Relaxed structures: amorphous Co67Si20B13

A learned potential made each cell by melting and quenching, and DFT then relaxed it at 0 K.

A cell of the glass, with its volume free (13 B, 67 Co and 20 Si atoms), relaxed in r2SCAN:
100
Lattice="10.0838 0 0 0 10.0838 0 0 0 10.0838" pbc="T T T"
Co 3.507 9.373 0.109
Co 8.302 7.952 0.306
Co 5.536 0.491 0.401
Co 0.555 6.591 0.551
Co 3.505 1.696 0.844
Si 8.471 5.695 0.8
Co 1.182 2.548 0.855
Si 5.697 2.648 0.995
B 4.248 7.291 1.062
Si 9.055 2.423 1.298
Co 1.472 0.226 1.41
Co 2.859 5.735 1.411
Co 9.203 9.916 1.53
B 0.477 8.406 1.56
Co 6.427 6.534 1.666
Co 4.864 4.558 1.899
B 3.418 0.017 2.013
Co 2.535 8.133 1.96
Si 7.105 9.022 2
Co 0.184 4.442 2.099
Co 4.942 8.792 2.144
Si 2.773 3.489 2.161
Co 7.45 4.011 2.196
Co 7.264 1.375 2.327
Co 8.963 7.493 2.565
Si 1.057 6.592 2.733
Co 4.935 1.204 2.782
B 5.763 3.139 2.994
Co 2.482 1.451 3.213
Co 10.082 1.482 3.152
Co 4.314 6.702 3.215
Co 0.888 9.283 3.41
Si 7.97 5.802 3.682
Si 9.002 3.473 3.828
Co 2.655 5.033 3.801
Co 8.375 9.846 3.783
Co 6.546 7.643 3.861
Co 5.92 5.046 4.022
Co 3.414 9.431 3.984
Co 1.318 3.159 4.337
Co 4.173 3.178 4.29
Co 0.042 5.573 4.445
Co 6.853 2.755 4.545
Co 2.243 7.238 4.519
Co 5.867 9.824 4.5
B 4.279 1.084 4.646
Co 9.803 7.915 4.772
Si 4.403 7.756 5.316
Si 9.883 0.038 5.486
Co 2.635 1.442 5.667
Co 9.251 2.165 5.695
B 10.046 3.993 5.669
Co 8.062 4.606 5.735
Co 4.105 5.511 5.72
Co 7.816 8.736 5.745
Si 7.265 0.903 5.809
B 5.857 4.159 5.844
Co 1.88 9.223 5.756
B 0.853 6.774 5.949
Co 6.387 6.534 6.096
Co 5.171 1.943 6.226
Co 1.633 4.88 6.262
B 1.217 2.807 6.365
Si 8.634 6.693 6.443
Co 4.242 9.747 6.412
B 5.971 8.725 6.488
Co 3.432 3.39 6.846
Co 2.415 7.148 6.988
Co 7.196 2.848 7.144
Co 0.125 8.417 7.207
Co 0.927 0.954 7.291
Co 8.585 0.347 7.529
Si 9.803 4.842 7.566
Co 5.459 4.704 7.721
Co 4.796 7.43 7.701
Co 7.418 8.222 7.941
Co 6.114 0.37 7.96
Si 9.296 2.462 8.027
Si 3.282 5.381 8.023
Co 2.467 9.142 8.056
Co 3.723 1.235 8.235
Co 1.56 3.148 8.366
B 1.043 7.176 8.547
B 4.521 9.372 8.454
Si 5.468 2.597 8.599
Co 9.204 6.621 8.659
B 9.136 8.945 8.798
Si 6.762 6.364 8.859
Si 1.885 0.952 9.396
Co 2.764 7.165 9.514
Co 9.746 0.966 9.646
Co 7.496 2.124 9.664
Co 3.653 3.726 9.682
Co 9.494 4.033 9.688
Co 0.738 8.83 9.714
Si 7.579 9.968 9.689
Co 6.701 4.383 9.918
Co 4.777 5.871 9.887
Co 5.734 8.262 9.873
Si 1.545 4.644 10.077

A cell of the glass, with its volume free (13 B, 67 Co and 20 Si atoms), relaxed in r2SCAN:
100
Lattice="10.0732 0 0 0 10.0732 0 0 0 10.0732" pbc="T T T"
B 8.047 8.857 0.005
Co 6.732 0.452 0.107
Si 7.271 3.539 0.15
Co 3.385 4.415 0.311
Co 5.171 2.344 0.374
Co 1.037 5.559 0.511
Co 3.121 6.908 0.708
Co 9.625 7.601 0.745
Co 2.163 9.392 0.866
Co 7.119 7.376 1.017
Co 4.877 8.891 0.958
Co 2.372 2.344 1.167
Co 5.736 4.85 1.234
Co 8.613 5.36 1.196
Co 0.05 3.429 1.374
Co 0.456 0.986 1.839
Co 8.296 9.621 1.839
Co 8.011 2.092 1.881
B 3.738 5.486 2.017
B 7.44 4.084 2.133
B 3.238 8.262 2.145
Si 4.239 3.336 2.238
Co 3.88 0.922 2.28
Co 1.349 7.199 2.285
Co 6.172 0.569 2.443
B 0.246 5.392 2.369
Co 4.983 7.024 2.375
Co 2.126 4.443 2.677
Si 0.183 9.02 2.712
Co 9.016 7.022 2.932
Co 6.909 5.871 3.056
Si 6.872 8.313 3.078
Co 6.265 3.232 3.422
Si 9.836 2.484 3.465
Si 4.562 9 3.548
Co 2.287 9.454 3.471
Si 2.101 1.642 3.629
Co 8.79 4.404 3.573
Co 2.966 6.865 3.81
Co 4.676 5.142 3.864
B 5.579 1.511 4.086
Co 7.804 1.427 4.193
Co 0.582 5.772 4.416
Co 0.061 0.572 4.502
Co 3.879 2.935 4.479
Co 8.645 8.856 4.475
Co 0.931 8.164 4.842
Si 2.619 4.776 4.908
Co 5.755 7.218 4.919
Co 6.284 9.753 4.888
Co 4.028 0.643 4.963
Si 8.175 6.487 4.97
B 7.92 3.233 5.127
Co 6.688 4.781 5.211
Co 1.119 3.029 5.287
B 4.032 6.368 5.45
Co 3.498 8.407 5.615
B 8.156 0.266 5.795
Co 6.095 2.38 5.822
Co 1.838 0.297 5.863
Co 9.127 4.612 6.164
B 1.007 4.859 6.241
Si 4.796 4.293 6.298
Co 2.256 6.429 6.415
Si 2.907 2.091 6.534
Co 9.774 7.063 6.453
Co 7.64 8.48 6.541
Co 8.678 2.017 6.579
Si 5.353 8.568 6.845
Co 9.812 9.622 6.832
Co 7.048 6.364 7.056
Si 1.722 8.472 7.1
Co 6.418 0.418 7.183
Si 7.264 4.058 7.328
Co 2.689 4.177 7.261
Co 4.662 6.44 7.335
Co 3.853 0.206 7.387
Co 0.701 2.034 7.707
B 8.78 5.714 7.881
Si 5.054 2.045 8.027
Co 0.668 5.5 8.072
Si 8.251 0.096 8.331
Co 7.177 2.235 8.487
Co 8.799 7.72 8.523
Co 1.81 0.092 8.584
Co 5.22 4.299 8.723
Si 2.831 5.98 8.724
Co 3.697 8.285 8.743
Co 3.018 2.253 8.884
Co 9.098 3.915 8.888
Co 6.399 8.344 8.876
Co 1.267 7.707 9.215
Co 7.273 5.754 9.308
Si 1.314 3.641 9.363
B 9.418 5.997 9.52
Si 3.956 0.415 9.808
Co 9.959 9.674 9.805
Co 9.095 1.768 9.926
Si 5.16 6.633 9.857
B 1.057 1.445 9.953

A cell of the glass, with its volume free (13 B, 67 Co and 20 Si atoms), relaxed in r2SCAN:
100
Lattice="10.0636 0 0 0 10.0636 0 0 0 10.0636" pbc="T T T"
Si 3.783 1.417 0.036
B 1.498 6.868 0.146
Co 4.03 9.279 0.093
Co 10.048 3.182 0.17
Co 0.266 8.553 0.227
Co 1.863 4.882 0.311
Si 5.227 5.723 0.418
Co 6.907 0.184 0.536
Co 7.879 2.392 0.788
B 0.074 1.453 1.098
Si 3.755 3.747 1.149
Si 8.431 7.551 1.248
Co 8.363 4.792 1.35
B 4.385 7.856 1.437
Co 1.935 2.414 1.467
B 0.357 4.402 1.611
Co 2.344 8.1 1.591
Co 5.421 1.954 1.652
Co 8.975 9.925 1.67
Co 0.408 6.337 1.802
Co 3.619 5.945 1.939
Co 1.262 0.102 2.036
Co 6.211 7.003 2.046
Co 5.695 9.358 2.241
Co 3.568 0.328 2.287
Co 5.651 4.354 2.35
Co 9.634 2.8 2.57
Co 7.388 1.144 2.779
Co 1.748 4.391 3.007
Co 0.095 8.298 2.951
B 9.633 4.838 3.186
Co 3.776 2.7 3.294
Co 8.414 6.463 3.308
Co 7.798 8.768 3.302
B 6.063 2.698 3.53
Si 2 6.673 3.465
Co 4.16 7.816 3.482
Co 9.863 0.644 3.787
Co 7.65 4.126 3.753
Si 6.077 5.971 3.981
Co 5.31 0.895 4.09
Si 1.621 2.253 4.06
Co 2.022 8.968 4.088
B 3.248 0.735 4.25
Co 3.821 5.248 4.206
Si 8.313 2.176 4.518
B 4.943 3.565 4.63
Si 5.962 8.715 4.635
Co 10.007 3.695 4.842
B 9.021 5.433 4.888
Co 0.373 7.038 5.066
Co 7.595 0.144 5.208
B 3.127 7.338 5.198
Co 8.134 7.538 5.489
Si 9.928 9.208 5.459
Co 3.952 9.34 5.587
Co 6.408 2.698 5.694
Co 1.917 5.39 5.737
Co 5.059 6.927 5.734
Co 1.793 0.621 5.752
Co 3.754 2.09 5.754
Co 7.115 5.315 5.942
Co 9.636 1.378 6.134
Co 4.533 4.426 6.371
Si 5.566 0.684 6.48
Co 1.455 3.049 6.473
Si 8.53 3.448 6.648
Co 2.023 8.247 6.621
Co 9.562 5.484 6.804
Co 6.51 8.49 6.962
Si 3.462 6.281 7.198
B 3.208 3.353 7.302
Si 8.093 0.104 7.453
Si 9.898 7.628 7.459
B 1.457 1.384 7.607
Si 6.32 4.031 7.655
Co 3.227 0.438 7.825
Si 7.759 6.542 7.769
Co 4.297 8.352 7.828
Co 0.38 9.748 7.811
Co 4.8 2.379 8.078
Co 5.543 6.141 8.105
Co 9.833 2.247 8.201
Co 1.549 6.396 8.222
Co 7.342 2.079 8.348
Si 0.775 4.344 8.321
Co 5.805 0.086 8.612
Co 2.284 2.707 8.938
Co 8.341 4.284 8.879
Co 3.824 4.571 8.888
Co 8.222 8.473 9.012
Si 2.172 8.611 8.957
Co 9.645 6.211 9.529
Co 9.055 0.66 9.603
Si 5.886 8.058 9.603
Co 3.471 6.868 9.705
Co 1.484 0.632 9.799
B 5.938 1.769 9.769
Co 6.154 3.787 9.925
Co 7.252 6.275 9.918

A cell of the glass, with its volume free (13 B, 67 Co and 20 Si atoms), relaxed in r2SCAN:
100
Lattice="10.0478 0 0 0 10.0478 0 0 0 10.0478" pbc="T T T"
Si 2.733 0.568 0.139
Co 6.815 2.914 0.114
B 0.974 4.615 0.396
Si 6.573 5.404 0.42
Si 6.525 8.05 0.359
Co 8.96 4.455 0.461
Co 8.547 6.917 0.604
Co 1.865 8.601 0.573
B 1.095 1.668 0.967
Co 4.68 1.37 1.104
Co 4.631 6.839 1.132
Co 2.823 4.941 1.326
Co 8.985 1.83 1.458
Si 4.796 3.563 1.488
Co 8.182 9.277 1.595
Co 1.076 3.334 1.835
Si 6.764 1.307 1.986
Si 2.501 6.963 1.994
Si 0.161 7.961 2.036
Si 3.49 9.283 1.966
Co 5.654 9.319 2
Co 0.525 0.119 2.229
B 8.381 5.696 2.19
Co 7.002 4.136 2.279
Co 0.393 5.732 2.329
Co 6.705 6.787 2.323
Co 2.598 1.531 2.446
Si 9.224 3.717 2.763
Co 4.815 5.256 3.106
Si 2.891 3.652 3.285
Co 4.385 7.628 3.462
Si 8.56 0.285 3.582
Co 5.009 2.519 3.588
Co 2.004 8.466 3.576
Co 8.714 7.586 3.689
Co 7.682 2.411 3.772
Si 6.643 8.574 3.755
Co 3.981 0.232 3.944
B 1.759 0.362 3.997
Co 0.217 1.837 3.98
Co 2.666 5.857 3.988
Co 8.632 5.315 4.201
Co 0.872 4.197 4.342
Co 6.274 0.612 4.399
Si 6.39 4.424 4.491
Co 6.623 6.634 4.781
Co 0.724 6.724 4.897
Co 10.022 9.132 4.863
Co 2.547 2.124 5.049
B 3.015 7.628 5.18
Si 8.762 3.353 5.443
Co 4.234 3.901 5.379
Co 4.429 6.259 5.463
Co 5.047 8.78 5.519
Co 2.52 9.464 5.802
Co 6.406 2.71 5.897
B 9.968 5.113 5.94
Co 7.613 8.903 5.858
Si 0.79 0.804 5.985
Co 8.542 1.161 6.057
Co 4.507 1.171 6.213
B 6.513 0.564 6.335
Co 2.118 4.773 6.328
Co 7.665 5.02 6.422
Co 8.947 7.012 6.375
Co 0.505 2.904 6.597
Si 6.416 7.102 6.893
Co 1.284 6.957 7.317
Co 3.688 7.784 7.306
Co 9.681 9.378 7.44
B 3.71 9.764 7.409
Si 4.029 5.481 7.512
B 7.668 0.037 7.615
Co 3.908 3.165 7.621
Co 2.166 1.236 7.702
Co 5.713 9.3 7.759
B 9.902 1.437 7.866
B 1.952 3.235 7.852
Co 6.107 4.214 7.94
Co 6.451 1.751 8.013
Co 8.367 3.192 8.032
Co 9.984 5.03 7.953
Si 1.896 8.936 8.306
B 9.529 7.071 8.415
Co 7.774 8.199 8.492
Co 7.866 5.743 8.638
Co 4.361 1.045 8.741
Co 2.173 4.882 8.829
Co 5.497 6.793 8.811
Co 8.444 1.046 9.239
Co 0.463 2.924 9.256
B 4.987 2.791 9.367
Si 3.083 6.886 9.431
Co 0.659 0.495 9.522
Co 4.491 4.735 9.644
Co 4.309 8.861 9.725
Si 9.605 8.744 9.842
Co 6.416 0.233 9.884
Co 0.752 6.509 9.908
Co 2.874 2.813 9.965
